Relaxed structures from a DFT study of Os on W's site at the 1/2⟨111⟩ screw dislocation in W (Im-3m)

They can include metastable forms and reference structures, such as a clean host or a free molecule. Learned potentials proposed many of the starting structures, and made any amorphous part.

The defect in the dipole's cell (OsW692), relaxed in PBEsol with the first 510 atoms held:
693
Lattice="27.0911 -24.573 1.3645 27.0911 24.573 -1.3645 0 0 8.1959" pbc="T T T"
W 27.739 21.22 -1.048
W 14.846 12.286 -0.56
W 38.057 12.286 -0.622
W 18.725 10.058 -0.394
W 34.188 10.056 -0.444
W 18.725 14.513 -0.394
W 34.188 14.516 -0.444
W 18.73 5.598 -0.292
W 22.596 7.825 -0.271
W 30.321 7.82 -0.297
W 26.46 10.053 -0.285
W 22.595 12.285 -0.315
W 30.324 12.285 -0.341
W 26.46 14.517 -0.285
W 22.596 16.746 -0.27
W 30.321 16.75 -0.297
W 30.312 3.35 -0.165
W 26.457 5.587 -0.202
W 26.457 18.983 -0.201
W 30.312 21.222 -0.164
W 18.73 1.13 -0.056
W 9.648 3.382 -0.082
W 22.593 3.359 -0.137
W 26.447 1.117 -0.048
W 26.448 23.455 -0.047
W 9.663 7.834 0.073
W 18.719 -3.354 0.215
W 14.889 -1.138 0.218
W 13.558 5.616 0.33
W 13.552 10.061 0.293
W 4.501 -1.111 0.377
W 36.767 14.515 0.355
W 14.84 -5.6 0.491
W 8.349 1.134 0.536
W 17.436 7.83 0.506
W 32.897 7.823 0.546
W 17.432 12.285 0.46
W 32.9 12.285 0.502
W 32.897 16.749 0.546
W 38.052 -10.062 0.614
W 4.494 3.365 0.618
W 21.306 10.056 0.584
W 29.036 10.053 0.603
W 25.172 12.285 0.616
W 21.306 14.514 0.584
W 29.035 14.518 0.603
W 13.577 1.143 0.677
W 17.444 3.369 0.681
W 21.307 5.595 0.679
W 29.031 5.586 0.688
W 25.172 7.822 0.658
W 25.172 16.748 0.659
W 29.031 18.985 0.689
W 10.966 -7.831 0.756
W 10.956 -3.378 0.835
W 25.167 3.355 0.781
W 25.166 21.217 0.783
W 21.302 1.125 0.865
W 29.02 1.113 0.852
W 8.365 5.604 0.854
W 7.092 -5.594 1.009
W 29.011 -3.359 1.044
W 17.446 -1.116 1.026
W 25.157 -1.118 0.955
W 25.147 -18.984 1.107
W 25.147 -5.588 1.108
W 21.292 -3.351 1.072
W 12.257 3.415 1.137
W 12.257 7.837 1.137
W 32.874 -18.973 1.198
W 29.008 -16.746 1.177
W 25.144 -14.517 1.191
W 21.28 -12.286 1.248
W 29.009 -12.286 1.222
W 25.144 -10.054 1.192
W 21.283 -7.821 1.204
W 29.009 -7.825 1.177
W 32.874 -5.599 1.199
W 7.067 -1.116 1.246
W 32.879 -14.514 1.3
W 32.879 -10.059 1.301
W 17.422 -5.593 1.263
W 16.141 10.059 1.327
W 35.477 12.286 1.317
W 16.141 14.512 1.328
W 17.416 -10.056 1.35
W 13.556 -3.378 1.437
W 3.211 1.126 1.408
W 16.149 5.603 1.419
W 35.476 16.746 1.351
W 13.547 -12.287 1.528
W 36.758 -12.287 1.467
W 13.547 -7.831 1.515
W 20.017 7.828 1.501
W 23.884 10.054 1.53
W 31.611 10.053 1.461
W 20.015 12.285 1.454
W 27.748 12.285 1.518
W 23.884 14.516 1.531
W 31.611 14.518 1.461
W 10.935 1.141 1.594
W 7.069 3.37 1.591
W 23.882 5.591 1.617
W 31.605 5.588 1.551
W 27.747 7.82 1.56
W 27.747 16.75 1.561
W 23.882 18.98 1.618
W 31.605 18.983 1.552
W 40.643 -10.062 1.658
W 16.163 1.133 1.737
W 20.019 3.365 1.655
W 27.739 3.351 1.683
W 27.739 21.22 1.684
W 9.673 -5.6 1.781
W 23.876 1.121 1.778
W 27.728 -23.452 1.859
W 20.012 -1.111 1.896
W 27.729 -1.121 1.861
W 10.956 5.617 1.943
W 27.721 -18.98 2.021
W 27.722 -5.591 2.021
W 23.865 -3.352 1.955
W 31.585 -3.365 1.984
W 23.857 -16.751 2.078
W 31.587 -16.744 2.137
W 27.72 -14.516 2.108
W 23.856 -12.286 2.12
W 27.72 -10.055 2.108
W 23.857 -7.821 2.079
W 31.587 -7.828 2.138
W 19.999 -5.588 2.088
W 5.793 -3.355 2.058
W 16.145 -3.365 2.138
W 9.624 -1.138 2.056
W 38.057 12.286 2.11
W 31.589 -12.286 2.185
W 19.993 -10.054 2.177
W 1.929 -1.114 2.218
W 14.85 7.834 2.201
W 14.846 12.286 2.172
W 35.463 -14.513 2.311
W 16.127 -12.286 2.321
W 35.463 -10.06 2.311
W 16.128 -7.826 2.288
W 5.783 1.13 2.329
W 18.725 10.058 2.338
W 34.188 10.056 2.288
W 18.725 14.513 2.338
W 34.188 14.516 2.288
W 14.865 3.382 2.354
W 18.73 5.598 2.44
W 30.321 7.82 2.435
W 26.46 10.053 2.447
W 22.595 12.285 2.417
W 30.324 12.285 2.391
W 26.46 14.517 2.447
W 30.321 16.75 2.435
W 39.348 -12.287 2.501
W 12.256 -10.059 2.502
W 12.257 -5.603 2.502
W 12.258 -1.144 2.499
W 26.457 5.587 2.53
W 22.596 7.825 2.461
W 22.596 16.746 2.462
W 26.457 18.983 2.531
W 9.648 3.382 2.65
W 22.593 3.359 2.595
W 30.312 3.35 2.567
W 30.312 21.222 2.568
W 18.73 1.13 2.676
W 26.447 1.117 2.684
W 26.448 23.455 2.685
W 22.584 -1.114 2.787
W 30.302 -1.126 2.774
W 9.663 7.834 2.805
W 26.437 -21.217 2.856
W 8.368 -3.366 2.867
W 18.719 -3.354 2.947
W 26.438 -3.355 2.857
W 30.297 -18.976 2.959
W 26.432 -16.749 2.979
W 22.568 -14.518 3.035
W 26.432 -12.285 3.023
W 22.568 -10.053 3.035
W 26.432 -7.823 2.98
W 22.573 -5.587 2.95
W 30.297 -5.596 2.959
W 14.889 -1.138 2.95
W 13.552 10.061 3.025
W 34.168 -16.743 3.132
W 30.298 -14.515 3.054
W 18.704 -12.286 3.137
W 30.298 -10.057 3.055
W 18.707 -7.823 3.093
W 34.168 -7.831 3.133
W 4.501 -1.111 3.109
W 13.558 5.616 3.062
W 36.767 14.515 3.087
W 34.172 -12.286 3.178
W 14.84 -5.6 3.223
W 17.436 7.83 3.238
W 17.432 12.285 3.192
W 32.9 12.285 3.234
W 38.052 -14.512 3.345
W 14.837 -10.058 3.283
W 38.052 -10.062 3.346
W 8.349 1.134 3.268
W 32.897 7.823 3.278
W 21.306 10.056 3.316
W 29.036 10.053 3.335
W 25.172 12.285 3.348
W 21.306 14.514 3.316
W 29.035 14.518 3.335
W 32.897 16.749 3.278
W 13.577 1.143 3.409
W 4.494 3.365 3.35
W 17.444 3.369 3.413
W 21.307 5.595 3.411
W 29.031 5.586 3.42
W 25.172 7.822 3.39
W 25.172 16.748 3.391
W 29.031 18.985 3.421
W 10.966 -7.831 3.488
W 25.167 3.355 3.513
W 25.166 21.217 3.515
W 10.956 -3.378 3.567
W 21.302 1.125 3.597
W 29.02 1.113 3.584
W 8.365 5.604 3.586
W 7.092 -5.594 3.741
W 25.157 -1.118 3.687
W 29.011 -21.213 3.774
W 25.147 -18.984 3.839
W 25.147 -5.588 3.84
W 21.292 -3.351 3.804
W 29.011 -3.359 3.776
W 17.446 -1.116 3.758
W 32.874 -18.973 3.93
W 29.008 -16.746 3.909
W 25.144 -14.517 3.923
W 25.144 -10.054 3.924
W 21.283 -7.821 3.936
W 29.009 -7.825 3.909
W 32.874 -5.599 3.931
W 12.257 3.415 3.869
W 12.257 7.837 3.869
W 32.879 -14.514 4.032
W 21.28 -12.286 3.98
W 29.009 -12.286 3.954
W 32.879 -10.059 4.033
W 17.422 -5.593 3.995
W 7.067 -1.116 3.978
W 35.477 12.286 4.049
W 17.416 -10.056 4.082
W 3.211 1.126 4.14
W 16.141 10.059 4.059
W 16.141 14.512 4.06
W 35.476 16.746 4.083
W 36.758 -12.287 4.199
W 13.547 -7.831 4.247
W 13.556 -3.378 4.169
W 16.149 5.603 4.151
W 20.017 7.828 4.233
W 31.611 10.053 4.193
W 20.015 12.285 4.186
W 31.611 14.518 4.193
W 13.547 -12.287 4.26
W 10.935 1.141 4.326
W 7.069 3.37 4.323
W 23.882 5.591 4.349
W 31.605 5.588 4.283
W 27.747 7.82 4.292
W 23.884 10.054 4.262
W 27.748 12.285 4.25
W 23.884 14.516 4.263
W 27.747 16.75 4.293
W 31.605 18.983 4.283
W 40.643 -10.062 4.39
W 20.019 3.365 4.387
W 27.739 3.351 4.415
W 23.882 18.98 4.35
W 27.739 21.22 4.416
W 9.673 -5.6 4.513
W 16.163 1.133 4.469
W 23.876 1.121 4.51
W 27.728 -23.452 4.591
W 20.012 -1.111 4.628
W 27.729 -1.121 4.593
W 23.865 -3.352 4.687
W 31.585 -3.365 4.716
W 10.956 5.617 4.675
W 27.721 -18.98 4.753
W 23.857 -16.751 4.81
W 27.72 -14.516 4.84
W 27.72 -10.055 4.84
W 23.857 -7.821 4.811
W 19.999 -5.588 4.82
W 27.722 -5.591 4.753
W 5.793 -3.355 4.79
W 9.624 -1.138 4.788
W 38.057 12.286 4.842
W 31.587 -16.744 4.869
W 23.856 -12.286 4.852
W 31.589 -12.286 4.917
W 19.993 -10.054 4.909
W 31.587 -7.828 4.87
W 16.145 -3.365 4.87
W 14.85 7.834 4.933
W 14.846 12.286 4.904
W 35.463 -14.513 5.043
W 35.463 -10.06 5.043
W 16.128 -7.827 5.02
W 1.929 -1.114 4.95
W 34.188 10.056 5.02
W 34.188 14.516 5.02
W 16.127 -12.286 5.053
W 5.783 1.13 5.061
W 14.865 3.382 5.086
W 18.725 10.058 5.07
W 22.595 12.285 5.149
W 30.324 12.285 5.123
W 18.725 14.513 5.07
W 39.348 -12.287 5.233
W 12.256 -10.059 5.234
W 12.257 -5.603 5.234
W 12.258 -1.144 5.231
W 18.73 5.598 5.172
W 22.596 7.825 5.193
W 30.321 7.82 5.167
W 26.46 10.053 5.179
W 26.46 14.517 5.179
W 22.596 16.746 5.194
W 30.321 16.75 5.167
W 22.593 3.359 5.327
W 30.312 3.35 5.299
W 26.457 5.587 5.262
W 26.457 18.983 5.263
W 30.312 21.222 5.3
W 18.73 1.13 5.408
W 26.447 1.117 5.416
W 9.648 3.382 5.382
W 26.448 23.455 5.417
W 22.584 -1.114 5.519
W 30.302 -1.126 5.506
W 9.663 7.834 5.537
W 26.437 -21.217 5.588
W 8.368 -3.366 5.599
W 26.438 -3.355 5.589
W 30.297 -18.976 5.691
W 26.432 -16.749 5.711
W 26.432 -7.823 5.712
W 22.573 -5.587 5.682
W 30.297 -5.596 5.691
W 18.719 -3.354 5.679
W 14.889 -1.138 5.682
W 22.568 -14.518 5.767
W 30.298 -14.515 5.786
W 26.432 -12.285 5.755
W 22.568 -10.053 5.767
W 30.298 -10.057 5.786
W 18.707 -7.823 5.825
W 4.501 -1.111 5.841
W 13.558 5.616 5.794
W 13.552 10.061 5.757
W 36.767 14.515 5.819
W 34.168 -16.743 5.864
W 18.704 -12.286 5.869
W 34.172 -12.286 5.91
W 34.168 -7.831 5.865
W 17.432 12.285 5.924
W 14.837 -10.058 6.015
W 14.84 -5.6 5.955
W 8.349 1.134 6
W 17.436 7.83 5.97
W 32.897 7.823 6.01
W 21.306 10.056 6.048
W 32.9 12.285 5.966
W 21.306 14.514 6.048
W 32.897 16.749 6.01
W 38.052 -14.512 6.077
W 38.052 -10.062 6.078
W 13.577 1.143 6.141
W 4.494 3.365 6.082
W 17.444 3.369 6.145
W 21.307 5.595 6.143
W 25.172 7.822 6.122
W 29.036 10.053 6.067
W 25.172 12.285 6.08
W 29.035 14.518 6.067
W 25.172 16.748 6.123
W 10.966 -7.831 6.22
W 25.167 3.355 6.245
W 29.031 5.586 6.152
W 29.031 18.985 6.153
W 25.166 21.217 6.247
W 10.956 -3.378 6.299
W 21.302 1.125 6.329
W 29.02 1.113 6.316
W 8.365 5.604 6.318
W 25.157 -1.118 6.419
W 29.011 -21.213 6.506
W 7.092 -5.594 6.473
W 21.292 -3.351 6.536
W 29.011 -3.359 6.508
W 17.446 -1.116 6.49
W 25.147 -18.984 6.571
W 29.008 -16.746 6.641
W 29.009 -7.825 6.641
W 25.147 -5.588 6.572
W 12.257 3.415 6.601
W 12.257 7.837 6.601
W 32.874 -18.973 6.662
W 25.144 -14.517 6.655
W 21.28 -12.286 6.712
W 29.009 -12.286 6.686
W 25.144 -10.054 6.655
W 21.283 -7.821 6.668
W 17.422 -5.593 6.727
W 32.874 -5.599 6.663
W 7.067 -1.116 6.71
W 32.879 -14.514 6.764
W 17.416 -10.056 6.814
W 32.879 -10.059 6.765
W 16.141 10.059 6.791
W 35.477 12.286 6.781
W 16.141 14.512 6.792
W 35.476 16.746 6.815
W 36.758 -12.287 6.931
W 13.556 -3.378 6.901
W 3.211 1.126 6.872
W 16.149 5.603 6.883
W 31.611 10.053 6.925
W 20.015 12.285 6.918
W 31.611 14.518 6.926
W 13.547 -12.287 6.992
W 13.547 -7.831 6.979
W 31.605 5.588 7.015
W 20.017 7.828 6.965
W 27.747 7.82 7.024
W 23.884 10.054 6.994
W 27.748 12.285 6.982
W 23.884 14.516 6.995
W 27.747 16.75 7.025
W 31.605 18.983 7.016
W 40.643 -10.062 7.122
W 10.935 1.141 7.058
W 7.069 3.37 7.055
W 20.019 3.365 7.119
W 27.739 3.351 7.147
W 23.882 5.591 7.081
W 23.882 18.98 7.082
W 9.673 -5.6 7.245
W 16.163 1.133 7.201
W 23.876 1.121 7.242
W 27.728 -23.452 7.323
W 27.729 -1.121 7.325
W 23.865 -3.352 7.419
W 31.585 -3.365 7.448
W 20.012 -1.111 7.36
W 10.956 5.617 7.407
W 27.721 -18.98 7.485
W 23.857 -16.751 7.542
W 23.857 -7.821 7.543
W 27.722 -5.591 7.485
W 5.793 -3.355 7.522
W 9.624 -1.138 7.52
W 31.587 -16.744 7.601
W 27.72 -14.516 7.572
W 23.856 -12.286 7.584
W 31.589 -12.286 7.649
W 19.993 -10.054 7.641
W 27.72 -10.055 7.572
W 31.587 -7.828 7.602
W 19.999 -5.588 7.552
W 16.145 -3.365 7.602
W 1.929 -1.114 7.682
W 14.85 7.834 7.665
W 35.463 -14.513 7.775
W 16.127 -12.286 7.785
W 35.463 -10.06 7.775
W 16.128 -7.827 7.752
W 5.783 1.13 7.793
W 14.865 3.382 7.819
W 39.348 -12.287 7.966
W 12.256 -10.059 7.966
W 12.257 -5.603 7.966
W 12.258 -1.144 7.963
W 30.302 -1.126 8.238
W 26.437 -21.217 8.32
W 8.368 -3.366 8.331
W 26.438 -3.355 8.321
W 22.584 -1.114 8.251
W 30.297 -18.976 8.423
W 26.432 -16.749 8.443
W 26.432 -7.823 8.444
W 22.573 -5.587 8.414
W 30.297 -5.596 8.423
W 22.568 -14.518 8.499
W 30.298 -14.515 8.518
W 26.432 -12.285 8.487
W 22.568 -10.053 8.499
W 30.298 -10.057 8.519
W 34.168 -16.743 8.596
W 18.704 -12.286 8.601
W 34.172 -12.286 8.642
W 18.707 -7.823 8.557
W 34.168 -7.831 8.597
W 14.837 -10.058 8.748
W 38.052 -14.512 8.809
W 29.011 -21.213 9.238
W 44.513 5.59 -0.107
W 40.64 3.354 0.096
W 34.161 -3.37 0.229
W 38.037 -1.155 0.248
W 40.639 7.824 0.156
W 47.106 -3.363 0.282
W 43.245 -1.102 0.337
W 50.967 -1.122 0.41
W 36.764 5.597 0.429
W 36.768 10.055 0.358
W 47.11 1.112 0.529
W 38.049 -5.612 0.574
W 36.707 1.135 0.696
W 32.884 3.353 0.696
W 47.09 5.589 0.721
W 21.306 18.978 0.677
W 41.941 -7.833 0.831
W 43.238 3.352 0.753
W 43.218 7.822 0.924
W 41.951 -3.371 0.966
W 32.875 -1.131 0.966
W 45.818 -5.597 1.065
W 39.348 10.057 1.14
W 21.283 -16.751 1.202
W 49.682 -3.36 1.226
W 39.346 5.602 1.154
W 36.738 -3.383 1.286
W 45.817 -1.128 1.299
W 39.274 1.14 1.281
W 17.415 -14.518 1.351
W 36.755 -7.834 1.438
W 49.674 1.113 1.42
W 35.477 7.825 1.356
W 41.956 1.128 1.536
W 35.456 3.364 1.513
W 20.016 16.745 1.5
W 45.811 3.354 1.576
W 40.65 -5.613 1.69
W 31.592 1.111 1.745
W 44.526 -7.829 1.867
W 35.442 -1.136 1.911
W 41.929 5.585 1.857
W 41.927 10.056 1.92
W 23.866 -21.221 1.954
W 44.526 -3.359 2.028
W 40.662 -1.145 1.979
W 38.06 7.825 2.133
W 19.992 -14.519 2.177
W 35.457 -5.603 2.22
W 48.391 -1.127 2.228
W 38.039 3.379 2.235
W 52.247 1.117 2.32
W 44.525 1.116 2.378
W 48.384 3.35 2.435
W 34.183 5.592 2.382
W 39.348 -7.836 2.499
W 39.346 -3.412 2.496
W 34.158 1.114 2.619
W 44.51 5.585 2.622
W 43.238 -5.602 2.774
W 40.646 3.369 2.82
W 22.573 -18.986 2.949
W 40.638 7.826 2.889
W 34.16 -3.371 2.961
W 47.108 -3.365 3.013
W 38.02 -1.153 2.98
W 18.706 -16.75 3.091
W 43.251 -1.132 3.076
W 50.965 -1.122 3.142
W 36.768 10.055 3.09
W 36.764 5.598 3.164
W 38.046 -5.615 3.307
W 47.096 1.111 3.26
W 36.712 1.135 3.433
W 32.886 3.353 3.43
W 21.306 18.976 3.409
W 43.232 3.351 3.495
W 47.09 5.589 3.452
W 41.941 -7.834 3.563
W 41.955 -3.384 3.701
W 32.875 -1.131 3.699
W 43.217 7.823 3.654
W 45.818 -5.597 3.797
W 21.282 -16.751 3.935
W 39.353 5.588 3.891
W 39.349 10.056 3.872
W 36.739 -3.381 4.019
W 49.683 -3.36 3.959
W 45.811 -1.127 4.034
W 39.314 1.136 3.992
W 17.414 -14.518 4.083
W 35.478 7.825 4.088
W 36.754 -7.835 4.169
W 49.675 1.114 4.151
W 35.461 3.365 4.244
W 20.016 16.745 4.232
W 41.966 1.117 4.294
W 45.811 3.353 4.306
W 40.647 -5.616 4.421
W 31.592 1.111 4.477
W 44.526 -7.83 4.599
W 35.441 -1.136 4.643
W 41.932 5.591 4.592
W 23.865 -21.221 4.686
W 40.648 -1.18 4.695
W 41.928 10.055 4.653
W 44.534 -3.373 4.764
W 19.992 -14.518 4.909
W 38.061 7.825 4.865
W 35.456 -5.603 4.952
W 48.39 -1.126 4.958
W 38.053 3.368 4.971
W 44.531 1.12 5.119
W 52.247 1.117 5.052
W 34.184 5.592 5.114
W 39.347 -7.838 5.232
W 39.343 -3.415 5.231
W 48.383 3.35 5.166
W 34.163 1.114 5.352
W 44.517 5.597 5.353
W 43.237 -5.602 5.509
W 40.674 3.342 5.559
W 40.639 7.824 5.62
W 22.573 -18.986 5.681
W 34.161 -3.37 5.694
W 47.107 -3.363 5.746
W 38.029 -1.132 5.711
W 18.706 -16.751 5.822
W 43.239 -1.133 5.801
W 36.768 10.056 5.822
W 50.966 -1.122 5.874
W 36.768 5.595 5.895
W 38.046 -5.616 6.04
W 47.103 1.111 5.989
W 21.306 18.977 6.141
W 36.723 1.138 6.163
W 32.885 3.353 6.16
W 43.26 3.383 6.222
W 47.093 5.591 6.184
W 41.94 -7.833 6.295
W 41.949 -3.375 6.434
W 32.875 -1.131 6.43
W 43.218 7.823 6.388
W 45.82 -5.599 6.531
W 39.355 5.588 6.62
W 39.349 10.056 6.604
W 21.283 -16.75 6.666
W 36.742 -3.378 6.75
W 49.683 -3.36 6.69
W 39.375 1.13 6.738
W 17.415 -14.517 6.814
W 45.815 -1.124 6.764
W 35.478 7.824 6.82
W 36.755 -7.834 6.902
W 49.676 1.113 6.883
Os 42.074 1.168 7
W 35.46 3.363 6.976
W 45.817 3.356 7.039
W 20.017 16.744 6.964
W 40.648 -5.613 7.154
W 31.592 1.111 7.208
W 44.526 -7.829 7.331
W 41.934 5.588 7.323
W 23.865 -21.221 7.418
W 35.446 -1.135 7.374
W 40.678 -1.104 7.44
W 41.928 10.056 7.384
W 44.528 -3.359 7.495
W 19.992 -14.519 7.641
W 38.059 7.828 7.596
W 35.456 -5.603 7.684
W 48.391 -1.127 7.69
W 38.045 3.368 7.699
W 52.246 1.117 7.784
W 34.183 5.591 7.846
W 44.567 1.124 7.851
W 48.386 3.352 7.899
W 39.347 -7.837 7.964
W 39.352 -3.406 7.961
W 34.157 1.114 8.081
W 43.238 -5.599 8.239
W 22.574 -18.985 8.413
W 18.706 -16.749 8.555
